Relaxed point defects in Er3GaS6 (Cmc21)

Each is one defect in a periodic cell, named by the atoms that it adds and removes. Nearby atoms may have rearranged, and its site needn't be the most stable one. Unless it was free, the lattice is the bulk crystal's, which may come from another functional.

One Ga vacancy (Er48Ga15S96, charge -3), relaxed in r2SCAN:
159
Lattice="10.5806 0 12.7808 -10.5806 0 12.7808 10.5806 -13.147 0" pbc="T T T"
S 8.841 -12.722 1.89
S 3.571 -6.16 1.883
S 7.037 -9.636 1.97
S 1.756 -3.042 1.969
Er 5.308 -7.854 3.189
Er 0 -1.247 3.184
Er 1.962 -5.263 3.78
Er 7.36 -11.737 3.885
Ga 5.306 -2.648 4.025
S 0.001 -3.73 4.95
S 5.257 -10.289 4.954
S 3.56 -6.988 5.07
S 6.972 -6.996 5.077
S -1.702 -0.458 5.079
S 1.704 -0.458 5.079
S 3.544 -3.537 5.166
S 7.059 -3.544 5.172
S 8.76 -10.152 5.313
S 12.402 -10.149 5.314
Er 10.583 -11.773 6.334
Er 5.304 -5.307 6.405
Er 8.689 -7.968 6.837
Er 1.966 -7.888 6.963
Er -3.316 -1.294 6.971
Er 3.318 -1.294 6.972
Ga 5.333 -10.486 7.206
Ga 0.001 -3.927 7.2
S 5.297 -12.614 8.133
S 15.867 -12.613 8.133
S 0.001 -6.046 8.119
S 10.582 -9.431 8.196
S 10.584 -6.004 8.228
S 5.283 -2.856 8.154
S 8.867 -12.746 8.283
S 12.297 -12.747 8.283
S 3.548 -9.619 8.341
S 3.558 -6.163 8.27
S 7.028 -6.2 8.253
S 7.04 -9.613 8.413
S 14.124 -9.612 8.413
S -1.752 -3.052 8.358
S 1.753 -3.052 8.357
S 8.828 -3.032 8.371
Er 5.289 -7.847 9.597
Er 0 -1.274 9.588
Er 8.62 -5.28 10.143
Er 12.544 -5.277 10.144
Er 3.344 -11.854 10.153
Er 17.819 -11.854 10.153
Er 7.254 -11.838 10.157
Er 13.909 -11.839 10.159
Er -1.951 -5.284 10.178
Er 1.952 -5.285 10.177
Ga -0.001 -9.214 10.358
Ga 10.58 -9.214 10.422
Ga -5.291 -2.66 10.407
Ga 5.293 -2.662 10.406
S 0 -7.096 11.282
S 10.581 -3.725 11.348
S -5.28 -0.544 11.335
S 5.281 -0.546 11.335
S 5.29 -10.307 11.357
S 15.873 -10.308 11.357
S 1.784 -10.087 11.446
S 10.58 -7.111 11.371
S 0.001 -3.724 11.353
S -3.556 -6.99 11.478
S 3.558 -6.991 11.477
S 7.009 -6.988 11.478
S 14.153 -6.987 11.478
S -8.851 -0.385 11.486
S -1.718 -0.413 11.482
S 1.719 -0.413 11.482
S 8.851 -0.387 11.485
S 8.826 -10.107 11.575
S 12.336 -10.108 11.574
S -3.527 -3.533 11.558
S 3.527 -3.534 11.558
S 7.036 -3.545 11.567
Er 10.581 -11.878 12.798
Er 0 -11.726 12.835
Er -5.255 -5.312 12.804
Er 5.256 -5.313 12.804
Er -1.89 -7.966 13.379
Er 1.888 -7.967 13.377
Er 8.617 -7.88 13.368
Er 12.544 -7.881 13.367
Er -7.246 -1.285 13.38
Er -3.326 -1.31 13.379
Er 3.327 -1.311 13.38
Er 7.247 -1.287 13.379
Ga 5.291 -10.525 13.609
Ga 15.872 -10.526 13.608
Ga -0.001 -3.949 13.61
Ga 10.581 -3.917 13.595
S 0 -9.463 14.358
S 5.312 -12.635 14.534
S 15.851 -12.636 14.534
S 10.581 -9.424 14.54
S -0.001 -6.057 14.533
S 10.581 -6.033 14.538
S -5.288 -2.859 14.551
S 5.289 -2.86 14.551
S 1.741 -12.72 14.672
S 8.864 -12.736 14.675
S 12.299 -12.737 14.675
S 3.545 -9.635 14.75
S -3.531 -6.181 14.679
S 3.529 -6.182 14.678
S 7.01 -6.159 14.664
S 7.05 -9.623 14.753
S 14.113 -9.624 14.752
S -1.754 -3.058 14.763
S 1.753 -3.059 14.762
S 8.825 -3.043 14.751
Er 5.272 -7.852 15.97
Er 0.001 -1.295 15.989
Er 7.222 -11.852 16.556
Er 13.941 -11.853 16.556
Er -1.884 -5.346 16.619
Er 1.884 -5.346 16.618
Er 8.62 -5.263 16.56
Er 3.221 -11.733 16.667
Ga 10.581 -9.228 16.789
Ga 5.276 -2.649 16.805
S 5.325 -10.287 17.736
S 10.581 -7.113 17.716
S 0.001 -3.644 17.742
S -5.287 -0.54 17.749
S 5.29 -0.541 17.748
S -0.001 -7.006 17.83
S 8.826 -10.11 17.932
S 12.336 -10.11 17.931
S 3.608 -6.994 17.858
S 7.021 -6.988 17.85
S 7.038 -3.538 17.947
S -1.729 -0.408 17.858
S 1.731 -0.408 17.858
S 3.523 -3.543 17.953
Er 10.582 -11.873 19.171
Er 5.279 -5.307 19.185
Er 1.895 -7.964 19.624
Er 8.617 -7.887 19.743
Er -3.337 -1.318 19.751
Er 3.34 -1.317 19.75
Ga 5.251 -10.485 19.988
Ga 0.003 -3.941 19.992
S 10.581 -9.433 20.886
S 5.3 -2.856 20.935
S 8.862 -12.741 21.05
S 12.303 -12.74 21.049
S 3.557 -6.199 21.035
S 7.035 -9.618 21.123
S 7.025 -6.163 21.051
S 1.757 -3.031 21.152
Er 5.294 -7.846 22.379
Er 0.001 -1.268 22.403
S 8.795 -10.087 24.228
S 3.546 -3.542 24.348
